Relaxed structures: P-3m1 CaCd2As2(10-11) on P-4m2 AlInP2(100) [zincblende (110)]

4 cells of CaCd2As2(10-11) on 6 of AlInP2(100), with [11-2-3] along [010]; the film is strained by +0.8% and −5.0% in the plane and +1.8% along its normal. The learned potential PET-MAD placed the film on the substrate, for up to three pairs of terminations. DFT then relaxed up to 6 Å on each side of the interface, with the rest of the substrate held and the rest of the film rigid, and the same atoms of each slab alone.

The interface (30 Al, 56 As, 28 Ca, 56 Cd, 30 In and 60 P atoms), relaxed in r2SCAN+rVV10:
260
Lattice="-7.9992 0 0 -3.9996 -17.0639 0 0 0 56" pbc="T T F"
P -8.002 -15.617 6.746
P -4.002 -15.617 6.746
P -8.002 -9.929 6.746
P -4.002 -9.929 6.746
P -8.002 -4.241 6.746
P -4.002 -4.241 6.746
Al -10.001 -14.59 7.42
Al -6.002 -14.59 7.42
Al -10.001 -8.902 7.42
Al -6.002 -8.902 7.42
Al -6.002 -3.214 7.42
Al -2.002 -3.214 7.42
In -7.998 -17.043 8.871
In -3.998 -17.043 8.871
In -7.998 -11.355 8.871
In -3.998 -11.355 8.871
In -7.998 -5.667 8.871
In -3.998 -5.667 8.871
P -9.999 -12.901 9.038
P -5.999 -12.901 9.038
P -5.999 -7.213 9.038
P -2 -7.213 9.038
P -5.999 -1.525 9.038
P -1.999 -1.525 9.038
P -7.998 -15.538 10.958
P -3.999 -15.538 10.958
Al -9.998 -14.235 11.015
Al -5.998 -14.235 11.015
P -7.998 -9.85 10.958
P -3.999 -9.85 10.958
Al -9.998 -8.547 11.015
Al -5.998 -8.547 11.015
P -7.998 -4.162 10.958
P -3.999 -4.162 10.958
Al -5.998 -2.859 11.015
Al -1.998 -2.859 11.015
P -9.999 -12.925 12.987
P -5.999 -12.925 12.987
In -7.999 -11.376 12.987
In -4 -11.376 12.987
P -5.999 -7.238 12.987
P -2 -7.238 12.987
In -7.999 -5.688 12.987
In -4 -5.688 12.987
P -5.999 -1.55 12.987
P -2 -1.55 12.987
In -4 0 12.987
In 0 0 12.987
P -7.999 -15.514 14.987
P -4 -15.514 14.987
Al -9.999 -14.22 14.987
Al -5.999 -14.22 14.987
P -7.999 -9.826 14.987
P -4 -9.826 14.987
Al -5.999 -8.532 14.987
Al -2 -8.532 14.987
P -7.999 -4.138 14.987
P -4 -4.138 14.987
Al -5.999 -2.844 14.987
Al -2 -2.844 14.987
P -9.999 -12.925 16.986
P -5.999 -12.925 16.986
In -7.999 -11.376 16.986
In -4 -11.376 16.986
P -5.999 -7.238 16.986
P -2 -7.238 16.986
In -7.999 -5.688 16.986
In -4 -5.688 16.986
P -5.999 -1.55 16.986
P -2 -1.55 16.986
In -4 0 16.986
In 0 0 16.986
P -7.999 -15.514 18.986
P -4 -15.514 18.986
Al -9.999 -14.22 18.986
Al -5.999 -14.22 18.986
P -7.999 -9.826 18.986
P -4 -9.826 18.986
Al -5.999 -8.532 18.986
Al -2 -8.532 18.986
P -7.999 -4.138 18.986
P -4 -4.138 18.986
Al -5.999 -2.844 18.986
Al -2 -2.844 18.986
P -6.006 -12.89 20.94
P -6.007 -1.511 20.926
P -2.005 -1.489 20.887
In -8.023 -17.056 20.989
In -4.004 -17.044 20.994
P -10.009 -12.894 20.983
In -3.998 -11.327 21.045
P -6.017 -7.29 21.032
P -1.995 -7.272 21.012
In -7.996 -5.684 21.021
In -4.018 -5.725 20.96
In -7.999 -11.335 21.052
Al -6.151 -14.3 22.83
Al -10.12 -14.262 22.929
P -7.956 -3.969 22.916
P -3.967 -4.027 22.875
Al -1.996 -2.735 22.869
P -8.136 -15.568 23.016
P -4.112 -15.541 23.017
Al -5.956 -2.706 22.956
Al -9.884 -8.539 23.054
Al -5.928 -8.478 23.136
P -7.937 -9.882 23.194
P -3.951 -9.845 23.177
In -3.726 -5.85 24.51
P -6.308 -13.163 24.844
In -4.217 -11.826 24.793
P -2.116 -1.445 24.785
P -9.636 -7.087 24.884
In -7.636 -5.465 24.876
In -8.377 -11.697 24.979
P -5.978 -1.647 25.033
In -7.984 -0.159 24.955
P -10.248 -13.309 25.07
P -5.75 -7.123 25.063
In -8.135 -16.997 25.154
Cd -6.076 -14.834 26.836
Cd -1.669 -2.782 26.832
Cd -8.678 -7.101 27.282
Cd -7.01 -10.835 27.533
As -7.636 -4.339 27.496
As -4.428 -16.801 27.651
As -8.401 -15.963 27.771
Ca -10.822 -14.29 27.902
Ca -6.112 -1.653 27.892
As -5.123 -12.542 27.961
As -6.494 -8.384 27.957
As -9.452 -11.565 28.1
Ca -5.108 -5.85 28.091
Ca -3.975 -9.916 28.367
As -3.704 -3.217 28.46
As -2.764 -7.42 28.774
Cd -2.751 -0.708 28.918
Cd -7.685 -13.483 29.028
Cd -1.842 -4.971 29.209
Cd -8.844 -9.236 29.398
Cd -4.069 -16.773 30.36
Cd -7.174 -4.079 30.379
Cd -5.011 -12.574 30.586
Cd -6.15 -8.344 30.587
As -6.315 -1.595 31.08
As -11.159 -14.376 31.154
As -5.331 -5.83 31.176
As -4.241 -10.093 31.265
Ca -8.821 -16.054 31.546
Ca -3.852 -3.178 31.457
Ca -9.808 -11.743 31.566
Ca -2.865 -7.42 31.637
As -2.353 -0.511 31.706
As -7.393 -13.372 31.752
As -1.401 -4.78 31.891
As -8.451 -9.099 32.02
Cd -5.577 -15.13 32.593
Cd -6.577 -10.864 32.593
Cd -7.577 -6.598 32.593
Cd -0.578 -2.332 32.593
Cd -10.934 -14.28 33.861
Cd -3.935 -10.014 33.861
Cd -4.935 -5.748 33.861
Cd -5.935 -1.482 33.861
As -9.117 -16.085 34.58
As -10.116 -11.819 34.58
As -3.117 -7.553 34.58
As -4.117 -3.287 34.58
Ca -7.676 -13.402 34.936
Ca -8.676 -9.136 34.936
Ca -1.677 -4.87 34.936
Ca -2.677 -0.604 34.936
As -5.237 -14.984 35.297
As -6.237 -10.718 35.297
As -7.236 -6.452 35.297
As -8.236 -2.187 35.297
Cd -11.421 -16.792 36.016
Cd -4.421 -12.526 36.016
Cd -5.421 -8.26 36.016
Cd -6.421 -3.994 36.016
Cd -8.778 -15.942 37.283
Cd -9.778 -11.676 37.283
Cd -2.779 -7.41 37.283
Cd -3.779 -3.144 37.283
As -7.961 -13.482 38.002
As -8.961 -9.216 38.002
As -1.961 -4.95 38.002
As -2.961 -0.684 38.002
Ca -5.521 -15.064 38.358
Ca -6.521 -10.798 38.358
Ca -7.52 -6.532 38.358
Ca -8.52 -2.266 38.358
As -11.08 -16.646 38.719
As -4.081 -12.38 38.719
As -5.081 -8.114 38.719
As -6.081 -3.849 38.719
Cd -10.265 -14.188 39.438
Cd -3.266 -9.922 39.438
Cd -4.266 -5.656 39.438
Cd -5.265 -1.39 39.438
Cd -7.623 -13.338 40.705
Cd -8.623 -9.072 40.705
Cd -1.623 -4.806 40.705
Cd -2.623 -0.54 40.705
As -5.805 -15.144 41.424
As -6.805 -10.878 41.424
As -7.805 -6.612 41.424
As -0.806 -2.346 41.424
Ca -11.364 -16.726 41.78
Ca -4.365 -12.46 41.78
Ca -5.365 -8.194 41.78
Ca -6.365 -3.928 41.78
As -9.925 -14.043 42.141
As -2.925 -9.777 42.141
As -3.925 -5.511 42.141
As -4.925 -1.245 42.141
Cd -8.109 -15.85 42.86
Cd -9.109 -11.584 42.86
Cd -2.11 -7.318 42.86
Cd -3.11 -3.052 42.86
Cd -5.467 -15 44.127
Cd -6.467 -10.734 44.127
Cd -7.467 -6.468 44.127
Cd -8.467 -2.202 44.127
As -11.655 -16.807 44.794
As -4.655 -12.541 44.794
As -5.655 -8.275 44.794
As -6.655 -4.009 44.794
Ca -10.203 -14.144 45.205
Ca -3.203 -9.878 45.205
Ca -4.203 -5.612 45.205
Ca -5.203 -1.346 45.205
As -7.744 -15.746 45.539
As -8.744 -11.48 45.539
As -1.745 -7.214 45.539
As -2.745 -2.948 45.539
Cd -6.925 -13.277 46.329
Cd -7.925 -9.011 46.329
Cd -8.925 -4.745 46.329
Cd -1.925 -0.479 46.329
Cd -11.224 -16.673 47.432
Cd -4.224 -12.407 47.432
Cd -5.224 -8.141 47.432
Cd -6.224 -3.875 47.432
As -10.48 -14.21 48.325
As -3.481 -9.944 48.325
As -4.481 -5.678 48.325
As -5.481 -1.412 48.325
Ca -8.085 -15.823 48.508
Ca -9.085 -11.557 48.508
Ca -2.086 -7.291 48.508
Ca -3.086 -3.025 48.508
As -6.675 -13.151 49.04
As -7.675 -8.885 49.04
As -8.675 -4.619 49.04
As -1.676 -0.353 49.04
Cd -4.803 -14.937 49.291
Cd -5.803 -10.671 49.291
Cd -6.802 -6.405 49.291
Cd -7.802 -2.139 49.291

The strained slab of P-3m1 CaCd2As2(10-11) alone (56 As, 28 Ca and 56 Cd atoms), relaxed in r2SCAN+rVV10:
140
Lattice="-7.9992 0 0 -3.9996 -17.0639 0 0 0 35.84" pbc="T T F"
Cd -6.271 -15.207 6.999
Cd -7.271 -10.942 6.999
Cd -8.271 -6.676 6.998
Cd -1.272 -2.41 6.998
As -4.384 -16.99 7.223
As -5.383 -12.724 7.222
As -6.383 -8.459 7.223
As -7.383 -4.192 7.223
Ca -11 -14.326 7.773
Ca -4.001 -10.06 7.773
Ca -5.001 -5.794 7.773
Ca -6.001 -1.528 7.773
As -8.602 -15.935 7.919
As -9.602 -11.669 7.919
As -2.603 -7.403 7.92
As -3.603 -3.137 7.919
Cd -7.876 -13.48 8.834
Cd -8.874 -9.213 8.833
Cd -1.874 -4.946 8.832
Cd -2.874 -0.681 8.832
Cd -4.166 -16.871 9.943
Cd -5.166 -12.605 9.941
Cd -6.166 -8.339 9.943
Cd -7.165 -4.073 9.943
As -11.328 -14.397 10.729
As -4.329 -10.132 10.729
As -5.328 -5.866 10.729
As -6.328 -1.599 10.729
Ca -8.88 -16.003 11.07
Ca -9.88 -11.736 11.071
Ca -2.881 -7.471 11.069
Ca -3.881 -3.204 11.07
As -7.434 -13.34 11.465
As -8.434 -9.074 11.465
As -1.434 -4.808 11.464
As -2.434 -0.542 11.464
Cd -5.61 -15.141 12.148
Cd -6.61 -10.875 12.148
Cd -7.609 -6.609 12.148
Cd -0.61 -2.343 12.148
Cd -10.967 -14.291 13.416
Cd -3.967 -10.025 13.416
Cd -4.967 -5.759 13.416
Cd -5.967 -1.493 13.416
As -9.149 -16.097 14.134
As -10.149 -11.831 14.134
As -3.15 -7.565 14.134
As -4.149 -3.299 14.134
Ca -7.709 -13.413 14.49
Ca -8.709 -9.147 14.49
Ca -1.709 -4.881 14.49
Ca -2.709 -0.615 14.49
As -5.269 -14.995 14.851
As -6.269 -10.729 14.851
As -7.269 -6.464 14.851
As -8.269 -2.198 14.851
Cd -11.453 -16.803 15.57
Cd -4.454 -12.537 15.57
Cd -5.454 -8.271 15.57
Cd -6.454 -4.005 15.57
Cd -8.811 -15.953 16.838
Cd -9.811 -11.687 16.838
Cd -2.812 -7.421 16.838
Cd -3.812 -3.155 16.838
As -7.993 -13.493 17.556
As -8.993 -9.227 17.556
As -1.994 -4.961 17.556
As -2.994 -0.695 17.556
Ca -5.553 -15.075 17.912
Ca -6.553 -10.809 17.912
Ca -7.553 -6.543 17.912
Ca -0.554 -2.277 17.912
As -11.113 -16.658 18.273
As -4.113 -12.392 18.273
As -5.113 -8.126 18.273
As -6.113 -3.86 18.273
Cd -10.298 -14.199 18.992
Cd -3.298 -9.933 18.992
Cd -4.298 -5.667 18.992
Cd -5.298 -1.401 18.992
Cd -7.655 -13.349 20.26
Cd -8.655 -9.083 20.26
Cd -1.656 -4.817 20.26
Cd -2.656 -0.551 20.26
As -5.838 -15.155 20.978
As -6.838 -10.889 20.978
As -7.837 -6.623 20.978
As -0.838 -2.357 20.978
Ca -11.397 -16.737 21.334
Ca -4.397 -12.471 21.334
Ca -5.397 -8.205 21.334
Ca -6.397 -3.939 21.334
As -9.957 -14.054 21.695
As -2.958 -9.788 21.695
As -3.958 -5.522 21.695
As -4.958 -1.256 21.695
Cd -8.142 -15.861 22.414
Cd -9.142 -11.595 22.414
Cd -2.143 -7.329 22.414
Cd -3.142 -3.063 22.414
Cd -5.5 -15.011 23.682
Cd -6.5 -10.745 23.682
Cd -7.5 -6.479 23.682
Cd -8.499 -2.213 23.682
As -11.687 -16.818 24.349
As -4.688 -12.552 24.349
As -5.688 -8.286 24.349
As -6.688 -4.02 24.349
Ca -10.235 -14.155 24.76
Ca -3.236 -9.889 24.76
Ca -4.236 -5.624 24.76
Ca -5.236 -1.358 24.76
As -7.777 -15.757 25.094
As -8.777 -11.491 25.094
As -1.778 -7.225 25.094
As -2.777 -2.959 25.094
Cd -6.957 -13.288 25.884
Cd -7.957 -9.022 25.884
Cd -8.957 -4.756 25.884
Cd -1.958 -0.49 25.884
Cd -11.256 -16.684 26.986
Cd -4.257 -12.418 26.986
Cd -5.257 -8.152 26.986
Cd -6.257 -3.886 26.986
As -10.513 -14.221 27.879
As -3.513 -9.955 27.879
As -4.513 -5.689 27.879
As -5.513 -1.423 27.879
Ca -8.118 -15.835 28.063
Ca -9.118 -11.569 28.063
Ca -2.119 -7.303 28.063
Ca -3.118 -3.037 28.063
As -6.708 -13.162 28.595
As -7.708 -8.896 28.595
As -8.708 -4.63 28.595
As -1.708 -0.364 28.595
Cd -4.835 -14.948 28.846
Cd -5.835 -10.683 28.846
Cd -6.835 -6.417 28.846
Cd -7.835 -2.151 28.846

The interface (30 Al, 56 As, 28 Ca, 56 Cd, 30 In and 60 P atoms), relaxed in r2SCAN+rVV10:
260
Lattice="-7.9992 0 0 -3.9996 -17.0639 0 0 0 56" pbc="T T F"
P -10.004 -13.126 6.777
P -6.004 -13.126 6.777
P -6.004 -7.439 6.777
P -2.005 -7.439 6.777
P -6.004 -1.75 6.777
P -2.005 -1.75 6.777
In -8.005 -11.798 7.36
In -4.005 -11.798 7.36
In -8.005 -6.11 7.36
In -4.005 -6.11 7.36
In -8.005 -0.422 7.36
In -4.005 -0.422 7.36
P -8 -15.536 8.915
P -4 -15.536 8.915
Al -9.998 -14.244 8.866
Al -5.999 -14.244 8.866
P -7.999 -9.848 8.915
P -4 -9.848 8.915
Al -9.998 -8.556 8.866
Al -5.999 -8.556 8.866
P -8 -4.16 8.915
P -4 -4.16 8.915
Al -5.999 -2.868 8.866
Al -1.999 -2.868 8.866
P -9.998 -12.959 10.908
P -5.998 -12.959 10.908
P -5.998 -7.271 10.908
P -1.998 -7.271 10.908
P -5.998 -1.583 10.908
P -1.998 -1.583 10.908
In -7.997 -11.393 10.956
In -3.997 -11.393 10.956
In -7.997 -5.705 10.956
In -3.997 -5.705 10.956
In -7.997 -0.018 10.956
In -3.997 -0.018 10.956
P -7.999 -15.514 12.924
P -4 -15.514 12.924
Al -9.999 -14.22 12.924
Al -5.999 -14.22 12.924
P -7.999 -9.826 12.924
P -4 -9.826 12.924
Al -5.999 -8.532 12.924
Al -2 -8.532 12.924
P -7.999 -4.138 12.924
P -4 -4.138 12.924
Al -5.999 -2.844 12.924
Al -2 -2.844 12.924
P -9.999 -12.925 14.923
P -5.999 -12.925 14.923
In -7.999 -11.376 14.923
In -4 -11.376 14.923
P -5.999 -7.238 14.923
P -2 -7.238 14.923
In -7.999 -5.688 14.923
In -4 -5.688 14.923
P -5.999 -1.55 14.923
P -2 -1.55 14.923
In -4 0 14.923
In 0 0 14.923
P -7.999 -15.514 16.923
P -4 -15.514 16.923
Al -9.999 -14.22 16.923
Al -5.999 -14.22 16.923
P -7.999 -9.826 16.923
P -4 -9.826 16.923
Al -5.999 -8.532 16.923
Al -2 -8.532 16.923
P -7.999 -4.138 16.923
P -4 -4.138 16.923
Al -5.999 -2.844 16.923
Al -2 -2.844 16.923
P -9.999 -12.925 18.923
P -5.999 -12.925 18.923
In -7.999 -11.376 18.923
In -4 -11.376 18.923
P -5.999 -7.238 18.923
P -2 -7.238 18.923
In -7.999 -5.688 18.923
In -4 -5.688 18.923
P -5.999 -1.55 18.923
P -2 -1.55 18.923
In -4 0 18.923
In 0 0 18.923
P -3.996 -15.53 20.928
Al -9.989 -14.229 20.906
Al -5.998 -14.229 20.914
Al -10.002 -8.577 20.872
Al -5.982 -8.535 20.936
P -8.007 -4.085 20.858
P -4.01 -4.118 20.896
Al -6.006 -2.829 20.945
Al -2.032 -2.837 20.938
P -7.999 -15.545 20.968
P -7.991 -9.865 20.951
P -4.008 -9.887 20.981
P -1.913 -7.126 22.727
In -7.917 -5.613 22.844
In -0.108 -0.153 22.825
P -9.998 -12.935 22.939
P -5.905 -7.131 22.852
In -3.925 -5.599 22.939
P -5.982 -12.943 22.962
In -7.952 -11.367 23.022
P -6.081 -1.655 23.031
P -2.112 -1.641 23.006
In -4.111 -0.094 22.962
In -3.965 -11.331 23.111
Al -10.17 -14.727 24.439
Al -9.77 -8.7 24.391
Al -6.263 -14.673 24.527
P -4.228 -15.778 24.947
P -7.722 -9.681 24.911
Al -5.704 -8.351 24.864
P -8.122 -4.204 24.882
P -3.733 -9.697 25.048
Al -6.045 -3.117 25.039
P -8.231 -15.785 25.143
P -4.024 -4.311 25.06
Al -2.14 -2.919 25.099
Cd -7.652 -5.747 26.791
Cd -8.068 -0.725 26.838
Cd -6.651 -10.123 27.213
Cd -5.114 -13.994 27.344
As -5.624 -7.363 27.266
As -6.361 -2.704 27.539
As -2.399 -1.896 27.468
As -4.501 -11.517 27.799
Ca -4.09 -4.692 27.87
Ca -4.799 -0.168 27.899
Ca -3.097 -8.953 27.958
As -11.195 -15.625 28.082
Ca -9.965 -13.047 28.327
As -7.456 -14.66 28.352
As -1.689 -6.255 28.383
As -8.745 -10.509 28.71
Cd -8.772 -3.668 28.773
Cd -5.653 -16.52 29.108
Cd -7.841 -8.033 29.1
Cd -6.8 -12.268 29.356
Cd -6.062 -2.76 30.292
Cd -5.156 -7.146 30.351
Cd -4.15 -11.421 30.464
Cd -11.016 -15.677 30.666
As -4.316 -4.659 31.013
As -3.329 -8.91 31.096
As -5.136 -0.4 31.13
As -10.258 -13.155 31.225
Ca -1.844 -6.239 31.378
Ca -7.797 -14.794 31.479
Ca -8.861 -10.505 31.583
As -8.344 -3.57 31.592
Ca -2.822 -2.061 31.579
As -5.423 -16.461 31.817
As -7.389 -7.843 31.791
As -6.429 -12.146 31.983
Cd -4.576 -13.931 32.552
Cd -5.576 -9.665 32.552
Cd -6.576 -5.399 32.552
Cd -7.575 -1.133 32.552
Cd -9.933 -13.082 33.819
Cd -2.933 -8.816 33.819
Cd -3.933 -4.55 33.819
Cd -4.933 -0.284 33.819
As -8.115 -14.887 34.538
As -9.115 -10.621 34.538
As -2.116 -6.355 34.538
As -3.115 -2.089 34.538
Ca -5.675 -16.469 34.894
Ca -6.675 -12.203 34.894
Ca -7.675 -7.937 34.894
Ca -8.675 -3.671 34.894
As -4.235 -13.786 35.255
As -5.235 -9.52 35.255
As -6.235 -5.254 35.255
As -7.235 -0.988 35.255
Cd -10.419 -15.593 35.974
Cd -3.42 -11.327 35.974
Cd -4.42 -7.061 35.974
Cd -5.42 -2.795 35.974
Cd -7.777 -14.744 37.242
Cd -8.777 -10.478 37.242
Cd -1.778 -6.212 37.242
Cd -2.778 -1.946 37.242
As -5.959 -16.549 37.96
As -6.959 -12.283 37.96
As -7.959 -8.017 37.96
As -0.96 -3.751 37.96
Ca -4.519 -13.865 38.316
Ca -5.519 -9.599 38.316
Ca -6.519 -5.333 38.316
Ca -7.519 -1.067 38.316
As -10.079 -15.448 38.677
As -3.079 -11.182 38.677
As -4.079 -6.916 38.677
As -5.079 -2.65 38.677
Cd -9.264 -12.989 39.396
Cd -2.264 -8.723 39.396
Cd -3.264 -4.457 39.396
Cd -4.264 -0.192 39.396
Cd -5.621 -16.406 40.664
Cd -6.621 -12.14 40.664
Cd -7.621 -7.874 40.664
Cd -8.621 -3.608 40.664
As -4.804 -13.945 41.382
As -5.804 -9.679 41.382
As -6.803 -5.413 41.382
As -7.803 -1.147 41.382
Ca -10.363 -15.527 41.738
Ca -3.364 -11.261 41.738
Ca -4.363 -6.995 41.738
Ca -5.363 -2.729 41.738
As -8.923 -12.844 42.099
As -9.923 -8.578 42.099
As -2.924 -4.312 42.099
As -3.924 -0.046 42.099
Cd -7.108 -14.651 42.818
Cd -8.108 -10.386 42.818
Cd -9.108 -6.12 42.818
Cd -2.108 -1.854 42.818
Cd -4.466 -13.802 44.086
Cd -5.466 -9.536 44.086
Cd -6.465 -5.27 44.086
Cd -7.465 -1.004 44.086
As -10.653 -15.609 44.752
As -3.654 -11.343 44.752
As -4.654 -7.077 44.752
As -5.654 -2.811 44.752
Ca -9.201 -12.946 45.163
Ca -2.202 -8.68 45.163
Ca -3.202 -4.414 45.163
Ca -4.202 -0.148 45.163
As -6.743 -14.548 45.498
As -7.743 -10.282 45.498
As -8.743 -6.016 45.498
As -1.743 -1.75 45.498
Cd -4.924 -16.345 46.288
Cd -5.923 -12.079 46.288
Cd -6.923 -7.813 46.288
Cd -7.923 -3.547 46.288
Cd -10.222 -15.475 47.39
Cd -3.223 -11.209 47.39
Cd -4.223 -6.943 47.39
Cd -5.223 -2.677 47.39
As -9.479 -13.012 48.283
As -2.479 -8.746 48.283
As -3.479 -4.48 48.283
As -4.479 -0.214 48.283
Ca -7.084 -14.625 48.467
Ca -8.084 -10.359 48.467
Ca -9.084 -6.093 48.467
Ca -2.084 -1.827 48.467
As -4.674 -16.218 48.998
As -5.674 -11.952 48.998
As -6.674 -7.686 48.998
As -7.674 -3.42 48.998
Cd -3.801 -13.739 49.249
Cd -4.801 -9.473 49.249
Cd -5.801 -5.207 49.249
Cd -6.801 -0.941 49.249
